Relaxed structures from a DFT study of these cases:
- Ge on In's site with added H near the interface of amorphous HfO2 on amorphous In3GaZn2O8
- Ge on In's site near the interface of amorphous HfO2 on amorphous In3GaZn2O8

They can include metastable forms and reference structures, such as a clean host or a free molecule. Learned potentials proposed many of the starting structures, and made any amorphous part.

A periodic cell (Ga10GeHf40In29O160Zn20, net moment 1 μB), relaxed in r2SCAN:
260
Lattice="11 0 0 0 11 0 0 0 26.6804" pbc="T T T"
O 4.34 5.718 0.326
In 1.731 9.248 0.276
O 5.057 10.991 0.52
Ga 0.848 4.069 0.747
O 3.48 8.245 0.733
In 9.629 1.823 0.947
O 10.52 5.381 0.907
Zn 5.037 1.864 1.07
O 0.415 7.766 1.128
O 6.989 5.291 1.428
Zn 6.914 7.393 1.426
O 7.431 9.625 1.47
O 8.865 7.324 1.595
In 9.637 9.374 1.8
O 0.565 2.607 1.907
O 0.726 10.186 1.93
O 1.939 5.015 2.03
In 4.852 9.495 1.975
In 1.861 0.947 2.056
In 3.665 6.479 2.11
Zn 7.23 0.401 2.235
In 8.877 5.248 2.318
O 3.555 2.164 2.421
Ga 0.741 6.444 2.412
O 9.247 0.389 2.473
O 6.39 2.241 2.513
Zn 5.918 4.095 2.454
O 9.122 3.187 2.755
O 5.391 7.594 2.768
O 3.146 10.404 2.997
O 2.132 7.313 3.315
Zn 3.02 3.782 3.364
O 4.594 5 3.481
O 5.82 10.685 3.54
O 10.525 5.862 3.671
Zn 4.315 0.886 3.8
In 1.574 9.221 3.772
Zn 7.739 2.393 3.946
O 10.3 9.07 3.906
In 10.978 3.434 3.962
O 0.726 1.305 4.219
O 7.889 5.615 4.221
In 9.998 0.129 4.509
In 5.789 6.546 4.65
In 9.254 7.361 4.665
O 8.052 0.677 4.945
O 1.864 3.835 4.921
O 7.287 8.056 4.952
In 6.686 9.938 5.319
O 3.579 1.419 5.456
O 7.048 3.07 5.659
O 9.798 3.672 5.654
Ga 8.08 4.628 5.822
O 3.895 6.86 5.777
O 1.909 9.138 5.862
In 1.588 1.433 6.169
In 2.626 5.234 6.298
O 6.284 5.434 6.349
O 4.782 9.742 6.382
O 10.768 0.118 6.513
O 9.905 7.981 6.543
Ga 3.47 8.444 6.548
Ga 4.294 0.476 6.871
In 7.668 1.445 6.942
Zn 5.479 3.586 6.888
Zn 0.314 9.228 6.962
O 7.503 10.377 7.207
O 8.769 5.364 7.417
O 5.605 1.605 7.457
O 1.008 5.576 7.522
O 3.82 4.225 7.626
In 10.533 4.026 7.677
O 2.745 0.443 7.845
O 0.877 2.363 7.937
Ga 9.08 7.121 7.894
O 9.089 2.35 8.105
Zn 6.485 6.033 8.129
O 3.127 8.09 8.481
In 10.389 0.623 8.555
O 7.494 7.602 8.737
O 6.362 4.141 8.878
O 0.588 9.754 8.864
Zn 1.201 6.628 9.099
In 7.085 9.743 9.1
O 10.265 7.051 9.287
Zn 2.151 2.074 9.376
In 2.665 10.026 9.417
Zn 5.47 1.312 9.461
O 4.933 10.41 9.593
O 7.331 1.171 9.737
In 4.399 4.42 9.669
O 5.27 6.555 9.743
O 9.134 10.063 9.721
In 8.053 3.359 9.784
O 10.055 4.29 9.807
O 4.024 2.413 9.926
Ge 3.754 7.39 10.057
O 2.802 5.874 10.212
Ga 10.5 8.814 10.283
O 10.522 1.242 10.515
O 1.158 7.876 10.719
O 2.365 0.47 10.834
Ga 9.753 5.939 10.825
O 1.718 3.096 11.122
In 7.002 7.13 11.078
O 6.705 9.175 11.129
O 7.972 5.285 11.177
O 3.663 8.724 11.199
In 8.62 0.588 11.279
O 9.133 7.692 11.399
Ga 5.132 10.056 11.531
In 10.673 3.083 11.622
O 8.555 2.716 11.77
Zn 0.788 0.378 11.906
In 3.593 1.946 11.98
O 4.115 4.143 12.008
In 2.103 4.89 12.106
O 10.84 9.693 12.099
O 5.422 0.861 12.213
O 10.908 5.277 12.158
O 5.504 6.778 12.553
In 1.329 8.246 12.767
Zn 8.093 4.225 12.923
O 10.789 1.51 13.148
O 8.098 10.745 13.067
Ga 5.072 5.151 13.213
In 9.159 8.838 13.168
O 2.239 6.451 13.469
O 5.08 9.802 13.528
O 2.591 1.006 13.577
O 6.413 4.044 13.762
O 1.215 3.866 13.903
O 10.679 7.528 13.939
Zn 5.824 8.03 13.995
Hf 6.31 0.376 14.197
O 7.707 7.876 14.196
O 9.265 4.639 14.394
Hf 0.085 5.619 14.396
Zn 3.335 10.365 14.371
O 2.246 8.752 14.642
Zn 9.708 0.721 14.676
Hf 1.14 2.016 14.707
O 4.341 5.303 14.94
O 5.215 1.921 15.064
O 8.002 0.441 15.427
Hf 3.107 6.952 15.379
O 0.418 10.921 15.36
Zn 8.34 6.753 15.562
O 10.384 2.413 15.673
Hf 5.83 3.905 15.74
O 4.863 7.956 15.676
O 1.532 5.796 15.96
O 5.711 10.678 16.067
O 2.442 2.396 16.216
O 6.987 5.452 16.342
O 10.038 5.978 16.264
O 3.032 10.752 16.297
O 7.494 2.831 16.382
Hf 9.257 3.91 16.412
Hf 1.307 9.739 16.674
Hf 4.31 1.217 16.812
O 7.626 7.923 17.083
Hf 5.796 8.922 17.188
Hf 7.801 0.964 17.343
O 4.658 3.404 17.305
O 2.458 7.844 17.285
O 10.769 8.299 17.393
O 0.112 4.096 17.609
Hf 0.636 6.436 17.702
O 9.48 10.695 17.671
Hf 1.997 3.33 17.908
O 8.626 4.662 18.213
O 5.923 1.269 18.261
O 9.228 2.08 18.289
Hf 7.084 6.024 18.327
Hf 9.015 8.822 18.349
O 5.274 7.374 18.409
O 4.481 9.894 18.512
O 7.207 10.049 18.489
O 1.265 10.667 18.476
O 3.351 1.889 18.657
O 2.181 5.17 18.754
O 0.887 2.133 19.132
Hf 10.472 0.563 19.252
O 5.97 4.811 19.309
Hf 5.228 2.999 19.413
Hf 10.043 3.678 19.445
Hf 3.587 8.145 19.358
O 10.67 5.862 19.522
O 8.335 7.186 19.5
O 1.468 7.707 19.735
O 9.992 9.487 20.015
Hf 5.891 10.696 20.023
Hf 2.493 0.67 20.074
O 6.818 2.418 20.472
O 4.509 1.03 20.707
O 9.818 1.94 20.732
O 8.7 4.499 20.735
Hf 1.521 5.77 20.661
O 3.616 6.591 20.668
O 2.711 9.7 20.722
O 5.083 9.036 20.899
O 0.637 0.177 21.013
O 4.293 3.683 21.123
O 0.479 3.988 21.052
Hf 9.287 6.342 21.152
Hf 0.699 9.068 21.195
O 7.33 10.646 21.37
O 2.3 1.92 21.705
O 0.099 6.976 21.893
Hf 7.481 3.452 21.977
Hf 0.32 2.135 22.091
O 8.024 7.612 22.095
Hf 4.404 5.484 22.206
O 6.417 5.182 22.379
O 2.264 5.626 22.547
Hf 4.147 2.136 22.64
Hf 3.91 9.119 22.582
Hf 8.209 9.526 22.662
O 1.965 8.555 22.817
O 10.223 9.395 22.8
O 4.192 0.018 23.106
O 8.864 5.37 23.091
O 6.187 2.336 23.242
O 8.887 2.606 23.279
O 4.814 7.355 23.27
O 4.039 4.04 23.61
O 0.609 0.661 23.734
O 0.44 3.237 23.818
Hf 7.261 6.578 23.804
Hf 1.354 6.861 23.833
O 7.279 8.643 24.263
O 8.616 10.916 24.257
Hf 9.73 4.189 24.539
O 3.218 1.828 24.552
Hf 7.517 1.697 24.686
Hf 10.51 10.236 24.697
O 6.131 0.175 24.927
O 10.933 5.897 24.904
O 3.75 9.182 24.854
O 5.756 5.773 24.995
O 2.807 6.291 25.052
O 0.592 8.491 25.245
Hf 4.123 0.105 25.26
Hf 1.182 1.875 25.284
O 8.053 3.497 25.502
O 8.402 6.263 25.503
Hf 3.871 4.294 25.584
Hf 4.489 7.366 25.593
Hf 7.287 9.872 26.074
O 10.844 0.548 26.21
O 10.608 3.11 26.193
O 9.295 9.132 26.216
O 5.305 3.119 26.33
O 2.178 3.505 26.281
Zn 6.766 4.678 26.304
Hf 10.039 7.1 26.352
O 2.387 0.304 26.507
O 6.049 8.269 26.55
O 7.923 0.946 26.65

A periodic cell (Ga10GeHf40In29O160Zn20, charge -1), relaxed in r2SCAN:
260
Lattice="11 0 0 0 11 0 0 0 26.6804" pbc="T T T"
O 4.327 5.71 0.315
In 1.727 9.249 0.281
O 5.05 10.98 0.501
Ga 0.834 4.07 0.741
O 3.48 8.24 0.717
In 9.614 1.823 0.944
O 10.498 5.371 0.884
Zn 5.032 1.854 1.069
O 0.418 7.749 1.113
O 6.976 5.284 1.42
Zn 6.904 7.387 1.418
O 7.42 9.628 1.46
O 8.856 7.321 1.562
In 9.63 9.367 1.799
O 0.545 2.603 1.885
O 0.718 10.178 1.919
O 1.927 5.012 2.025
In 4.842 9.495 1.974
In 1.833 0.949 2.096
In 3.663 6.471 2.107
Zn 7.232 0.382 2.28
In 8.867 5.25 2.311
O 3.543 2.163 2.412
Ga 0.741 6.447 2.416
O 9.242 0.383 2.466
O 6.38 2.227 2.509
Zn 5.919 4.087 2.469
O 9.106 3.186 2.74
O 5.389 7.59 2.752
O 3.139 10.402 2.99
O 2.134 7.316 3.308
Zn 3.012 3.775 3.375
O 4.583 4.997 3.479
O 5.811 10.67 3.544
O 10.518 5.855 3.661
Zn 4.317 0.89 3.791
In 1.57 9.221 3.79
Zn 7.736 2.399 3.945
O 10.291 9.058 3.896
In 10.96 3.441 3.959
O 0.724 1.307 4.199
O 7.875 5.612 4.212
In 9.998 0.119 4.511
In 5.78 6.549 4.651
In 9.25 7.359 4.679
O 8.047 0.678 4.937
O 1.853 3.815 4.936
O 7.279 8.052 4.961
In 6.684 9.935 5.334
O 3.583 1.43 5.445
O 7.034 3.075 5.652
O 9.782 3.682 5.655
Ga 8.066 4.635 5.823
O 3.897 6.862 5.778
O 1.913 9.134 5.877
In 1.588 1.482 6.156
In 2.618 5.238 6.297
O 6.276 5.435 6.353
O 4.782 9.748 6.402
O 10.78 0.137 6.512
O 9.9 8.003 6.554
Ga 3.474 8.442 6.561
Ga 4.289 0.487 6.862
In 7.667 1.454 6.932
Zn 5.466 3.591 6.883
Zn 0.317 9.245 6.968
O 7.513 10.386 7.217
O 8.76 5.38 7.419
O 5.603 1.611 7.46
O 1 5.589 7.522
O 3.806 4.22 7.631
In 10.524 4.041 7.676
O 2.747 0.479 7.852
O 0.869 2.382 7.944
Ga 9.075 7.135 7.899
O 9.079 2.363 8.111
Zn 6.481 6.043 8.13
In 10.388 0.638 8.55
O 3.12 8.096 8.501
O 7.488 7.611 8.752
O 6.357 4.154 8.885
O 0.588 9.766 8.876
Zn 1.202 6.644 9.093
In 7.083 9.755 9.108
O 10.26 7.06 9.294
Zn 2.161 2.09 9.365
In 2.668 10.046 9.407
Zn 5.463 1.316 9.453
O 4.925 10.413 9.611
O 7.322 1.173 9.749
In 4.394 4.431 9.667
O 9.132 10.067 9.735
In 8.044 3.365 9.786
O 10.05 4.3 9.815
O 5.264 6.567 9.757
O 4.027 2.422 9.939
Ge 3.745 7.4 10.078
O 2.797 5.878 10.225
Ga 10.501 8.822 10.286
O 10.518 1.247 10.516
O 1.151 7.873 10.729
O 2.373 0.472 10.847
Ga 9.753 5.947 10.831
O 1.717 3.099 11.129
In 7 7.139 11.069
O 6.705 9.187 11.148
O 7.971 5.292 11.187
O 3.657 8.726 11.234
In 8.615 0.592 11.279
O 9.131 7.697 11.41
Ga 5.125 10.061 11.54
In 10.67 3.089 11.61
O 8.553 2.721 11.776
Zn 0.783 0.384 11.894
In 3.592 1.95 11.985
O 4.111 4.146 12.025
In 2.1 4.897 12.107
O 10.843 9.699 12.109
O 5.424 0.866 12.233
O 10.906 5.282 12.169
O 5.52 6.779 12.568
In 1.339 8.257 12.768
Zn 8.092 4.232 12.923
O 10.797 1.519 13.146
O 8.112 10.762 13.083
Ga 5.073 5.154 13.218
In 9.163 8.845 13.171
O 2.243 6.459 13.478
O 5.081 9.807 13.543
O 2.597 1.016 13.593
O 6.415 4.047 13.772
O 1.219 3.877 13.916
O 10.686 7.537 13.947
Zn 5.831 8.037 13.999
Hf 6.31 0.382 14.198
O 7.713 7.909 14.226
O 9.259 4.654 14.4
Hf 0.087 5.627 14.398
Zn 3.335 10.37 14.373
Zn 9.702 0.722 14.658
Hf 1.137 2.025 14.702
O 2.244 8.759 14.657
O 4.342 5.307 14.949
O 5.218 1.926 15.073
O 8.001 0.453 15.435
Hf 3.109 6.955 15.382
O 0.41 10.924 15.362
Zn 8.345 6.755 15.563
O 10.377 2.416 15.668
Hf 5.828 3.91 15.746
O 4.864 7.959 15.68
O 1.534 5.802 15.966
O 5.711 10.683 16.074
O 2.439 2.396 16.218
O 6.984 5.46 16.343
O 10.041 5.984 16.269
O 3.032 10.755 16.302
O 7.492 2.84 16.391
Hf 9.259 3.914 16.41
Hf 1.305 9.742 16.665
Hf 4.309 1.218 16.814
O 7.626 7.924 17.089
Hf 5.798 8.925 17.189
Hf 7.8 0.969 17.346
O 4.649 3.41 17.308
O 2.464 7.845 17.294
O 10.771 8.303 17.393
O 0.115 4.096 17.606
Hf 0.638 6.44 17.705
O 9.478 10.698 17.671
Hf 2.002 3.332 17.907
O 8.629 4.666 18.209
O 5.921 1.273 18.261
O 9.231 2.083 18.287
Hf 7.087 6.028 18.326
Hf 9.016 8.825 18.349
O 5.275 7.379 18.411
O 4.481 9.897 18.511
O 7.208 10.052 18.49
O 1.264 10.668 18.473
O 3.35 1.889 18.657
O 2.183 5.173 18.753
O 0.889 2.134 19.129
Hf 10.474 0.564 19.249
O 5.968 4.816 19.303
Hf 3.582 8.147 19.35
Hf 5.227 3.004 19.413
Hf 10.046 3.678 19.442
O 10.67 5.861 19.518
O 8.34 7.189 19.499
O 1.462 7.707 19.731
O 9.99 9.491 20.014
Hf 5.891 10.698 20.023
Hf 2.493 0.671 20.073
O 6.819 2.427 20.468
O 4.51 1.034 20.704
O 9.82 1.94 20.727
O 8.696 4.498 20.722
Hf 1.519 5.771 20.66
O 3.613 6.596 20.663
O 2.712 9.699 20.714
O 5.087 9.041 20.898
O 0.637 0.175 21.01
O 0.477 3.99 21.048
O 4.284 3.688 21.115
Hf 9.287 6.339 21.152
Hf 0.698 9.069 21.193
O 7.333 10.652 21.364
O 2.297 1.922 21.7
O 0.097 6.975 21.888
Hf 7.483 3.458 21.977
Hf 0.317 2.134 22.094
O 8.024 7.609 22.088
Hf 4.401 5.488 22.203
O 6.413 5.183 22.369
O 2.261 5.628 22.541
Hf 4.145 2.14 22.637
Hf 3.91 9.117 22.58
Hf 8.211 9.525 22.653
O 1.966 8.554 22.809
O 10.226 9.39 22.792
O 4.179 0.021 23.095
O 8.856 5.362 23.076
O 6.184 2.337 23.227
O 8.891 2.603 23.268
O 4.819 7.351 23.258
O 4.037 4.043 23.601
O 0.604 0.663 23.727
O 0.44 3.24 23.809
Hf 7.254 6.58 23.801
Hf 1.349 6.863 23.832
O 7.276 8.646 24.248
O 8.618 10.916 24.237
O 3.218 1.835 24.545
Hf 9.727 4.188 24.536
Hf 7.516 1.69 24.675
Hf 10.507 10.232 24.696
O 3.76 9.177 24.836
O 6.127 0.173 24.907
O 10.928 5.895 24.89
O 5.752 5.767 24.989
O 2.804 6.29 25.038
O 0.591 8.489 25.236
Hf 4.116 0.103 25.251
Hf 1.176 1.867 25.287
O 8.037 3.5 25.478
O 8.4 6.261 25.481
Hf 3.863 4.285 25.578
Hf 4.485 7.362 25.593
Hf 7.279 9.876 26.069
O 10.834 0.543 26.201
O 10.594 3.101 26.175
O 9.287 9.132 26.2
O 5.294 3.107 26.319
O 2.162 3.51 26.268
Zn 6.75 4.664 26.303
Hf 10.032 7.098 26.345
O 2.376 0.296 26.475
O 6.056 8.258 26.528
O 7.922 0.946 26.622

A periodic cell (Ga10GeHf40In29O160Zn20, net moment 1 μB), relaxed in r2SCAN:
260
Lattice="11 0 0 0 11 0 0 0 26.6804" pbc="T T T"
O 7.903 0.943 0.003
O 4.335 5.719 0.332
In 1.714 9.231 0.263
O 5.044 10.995 0.533
Ga 0.83 4.059 0.746
O 3.459 8.24 0.741
O 10.504 5.374 0.931
In 9.617 1.814 0.955
Zn 5.026 1.863 1.07
O 0.394 7.764 1.136
O 6.984 5.286 1.43
Zn 6.898 7.379 1.417
O 7.412 9.617 1.476
O 8.846 7.316 1.611
In 9.598 9.369 1.804
O 0.553 2.595 1.923
O 0.683 10.186 1.915
In 1.852 0.927 1.993
O 1.922 5.012 2.012
In 4.841 9.48 1.96
In 3.64 6.478 2.107
Zn 7.192 0.412 2.192
In 8.859 5.236 2.335
O 3.534 2.139 2.403
Zn 5.895 4.088 2.422
Ga 0.71 6.425 2.405
O 9.204 0.388 2.499
O 6.369 2.24 2.54
O 9.092 3.169 2.775
O 5.373 7.582 2.764
O 3.11 10.387 2.963
Zn 2.995 3.767 3.302
O 2.097 7.301 3.302
O 4.574 4.98 3.46
O 5.79 10.683 3.526
O 10.498 5.871 3.682
In 1.522 9.212 3.714
Zn 4.268 0.858 3.788
O 10.255 9.067 3.913
Zn 7.701 2.367 3.99
In 10.943 3.389 3.966
O 0.656 1.271 4.242
O 7.869 5.599 4.233
In 9.925 0.114 4.524
In 5.775 6.535 4.631
In 9.234 7.343 4.684
O 1.832 3.82 4.837
O 7.276 8.061 4.913
O 7.994 0.656 5.017
In 6.631 9.922 5.309
O 3.506 1.369 5.437
O 9.741 3.644 5.637
O 7.007 3.046 5.709
O 3.845 6.832 5.657
Ga 8.037 4.617 5.843
O 1.825 9.128 5.784
In 1.533 1.329 6.175
In 2.606 5.201 6.2
O 6.273 5.455 6.341
O 4.71 9.68 6.296
O 10.685 0.086 6.525
Ga 3.383 8.397 6.468
O 9.87 7.968 6.568
Ga 4.204 0.39 6.839
Zn 5.44 3.555 6.868
In 7.554 1.401 7.038
Zn 0.285 9.223 6.952
O 0.923 5.539 7.334
O 7.328 10.328 7.252
O 8.773 5.368 7.421
O 5.482 1.533 7.457
O 3.773 4.184 7.535
In 10.491 3.993 7.651
O 2.643 0.266 7.776
O 0.832 2.33 7.906
Ga 9.116 7.094 7.95
O 9.034 2.344 8.094
Zn 6.44 6.031 8.135
O 2.982 7.966 8.281
In 10.325 0.645 8.552
O 6.332 4.106 8.8
Zn 1.278 6.649 8.84
O 7.514 7.56 8.774
O 0.434 9.728 8.876
In 6.9 9.649 9.131
O 10.421 7.119 9.331
Zn 2.049 2.12 9.393
Zn 5.324 1.195 9.467
In 2.54 9.965 9.478
In 4.358 4.4 9.6
O 7.199 1.263 9.701
O 5.204 6.456 9.693
O 8.94 10.125 9.671
O 4.737 10.301 9.71
In 7.998 3.396 9.787
O 9.996 4.321 9.778
O 3.958 2.412 9.886
O 2.687 5.734 10.023
Ge 3.59 7.35 10.015
Ga 10.264 8.902 10.204
O 10.383 1.255 10.51
O 1.931 8.096 10.588
O 2.208 0.594 10.688
Ga 9.719 5.958 10.817
O 1.645 3.146 11.103
In 6.878 7.107 11.116
In 8.453 0.644 11.241
O 7.934 5.311 11.167
O 6.536 9.149 11.161
O 9.06 7.728 11.305
In 10.633 3.097 11.64
Zn 0.705 0.368 11.826
O 8.513 2.758 11.783
Ga 5.005 10.068 11.757
In 3.57 1.952 11.942
O 10.942 9.56 11.879
O 4.087 4.164 11.968
In 2.087 4.945 12.039
O 10.898 5.343 12.12
O 5.436 0.883 12.242
O 3.304 9.62 12.362
O 5.412 6.811 12.602
In 1.606 8.393 12.754
Zn 8.082 4.291 12.943
O 8.216 10.723 13.032
O 10.857 1.513 13.13
In 9.238 8.819 13.124
Ga 5.008 5.151 13.218
O 2.292 6.493 13.442
O 2.666 1.168 13.608
O 6.392 4.071 13.74
O 10.817 7.621 13.839
O 5.439 9.847 13.78
O 1.216 3.952 13.873
O 7.81 7.699 14.046
Zn 5.934 7.994 14.07
Hf 6.436 0.458 14.245
Zn 3.387 10.37 14.234
O 9.298 4.698 14.371
Hf 0.127 5.709 14.373
Zn 9.819 0.748 14.674
Hf 1.219 2.109 14.684
O 2.225 8.719 14.854
O 4.348 5.292 14.968
O 5.226 1.944 15.094
O 8.138 0.42 15.405
Hf 3.153 6.969 15.437
O 0.521 10.978 15.356
O 10.428 2.462 15.642
Zn 8.362 6.741 15.558
Hf 5.848 3.908 15.736
O 4.926 7.966 15.727
O 1.554 5.833 15.963
O 2.47 2.431 16.241
O 3.168 10.756 16.224
O 5.93 10.828 16.242
O 7.536 2.817 16.334
O 7.006 5.46 16.344
O 10.077 6.012 16.25
Hf 9.289 3.928 16.386
Hf 1.411 9.764 16.61
Hf 4.37 1.236 16.843
O 7.666 7.964 17.04
Hf 5.838 8.971 17.22
Hf 7.809 0.933 17.32
O 4.722 3.423 17.333
O 2.569 7.791 17.391
O 10.852 8.32 17.381
O 0.127 4.11 17.616
Hf 0.67 6.449 17.713
O 9.507 10.692 17.653
Hf 2.007 3.334 17.933
O 8.64 4.657 18.201
O 5.971 1.302 18.341
O 9.243 2.067 18.288
Hf 7.096 6.037 18.325
Hf 9.072 8.821 18.323
O 5.347 7.417 18.456
O 4.502 9.922 18.547
O 1.336 10.69 18.463
O 7.258 10.039 18.552
O 3.382 1.915 18.68
O 2.198 5.171 18.777
O 0.902 2.139 19.143
Hf 10.507 0.558 19.231
O 6.003 4.839 19.343
Hf 3.599 8.145 19.34
Hf 5.255 3.022 19.433
Hf 10.039 3.668 19.434
O 10.68 5.866 19.527
O 8.366 7.193 19.481
O 1.464 7.705 19.761
O 10.027 9.489 20.001
Hf 2.526 0.658 20.065
Hf 5.939 10.727 20.057
O 6.824 2.446 20.529
O 4.528 1.041 20.739
O 9.838 1.925 20.727
O 8.711 4.498 20.741
Hf 1.522 5.77 20.668
O 3.624 6.611 20.681
O 2.739 9.684 20.732
O 0.668 0.172 21.007
O 5.14 9.077 20.955
O 4.288 3.698 21.137
O 0.481 3.986 21.059
Hf 9.293 6.345 21.136
Hf 0.714 9.069 21.197
O 7.371 10.704 21.413
O 2.313 1.918 21.709
O 0.09 6.969 21.915
Hf 7.492 3.481 22.012
Hf 0.337 2.134 22.072
O 8.028 7.61 22.098
Hf 4.397 5.488 22.207
O 6.408 5.2 22.391
Hf 4.149 2.142 22.642
O 2.264 5.626 22.556
Hf 3.919 9.126 22.577
Hf 8.206 9.525 22.669
O 1.965 8.552 22.829
O 10.218 9.403 22.806
O 4.188 0.023 23.127
O 8.846 5.353 23.103
O 6.187 2.355 23.279
O 8.885 2.597 23.303
O 4.807 7.359 23.297
O 4.034 4.045 23.622
O 0.611 0.652 23.738
O 0.435 3.23 23.823
Hf 7.252 6.58 23.803
Hf 1.342 6.861 23.828
O 7.27 8.639 24.274
O 8.605 10.905 24.286
Hf 9.726 4.181 24.543
O 3.212 1.831 24.569
Hf 7.512 1.698 24.696
Hf 10.505 10.238 24.696
O 6.124 0.174 24.944
O 10.923 5.893 24.917
O 3.73 9.185 24.875
O 5.752 5.773 25.004
O 2.791 6.286 25.067
O 0.575 8.487 25.249
Hf 4.116 0.104 25.261
Hf 1.173 1.879 25.274
O 8.06 3.486 25.53
O 8.386 6.266 25.516
Hf 3.859 4.294 25.59
Hf 4.474 7.362 25.583
Hf 7.279 9.862 26.071
O 10.832 0.557 26.215
O 10.603 3.111 26.208
O 9.287 9.129 26.234
O 2.173 3.492 26.298
Zn 6.768 4.684 26.297
O 5.3 3.134 26.358
Hf 10.023 7.095 26.357
O 2.372 0.292 26.52
O 6.024 8.275 26.563
